Relaxed crystal structures

Ti2SbP (P63/mmc), relaxed in r2SCAN:
{"group": "P6_3/mmc", "cell": {"a": 3.64, "c": 12.565}, "sites": [["Ti", "4f", "1/3", "2/3", 0.6006], ["Sb", "2c", "1/3", "2/3", 0.25], ["P", "2a", 0, 0, 0]]}
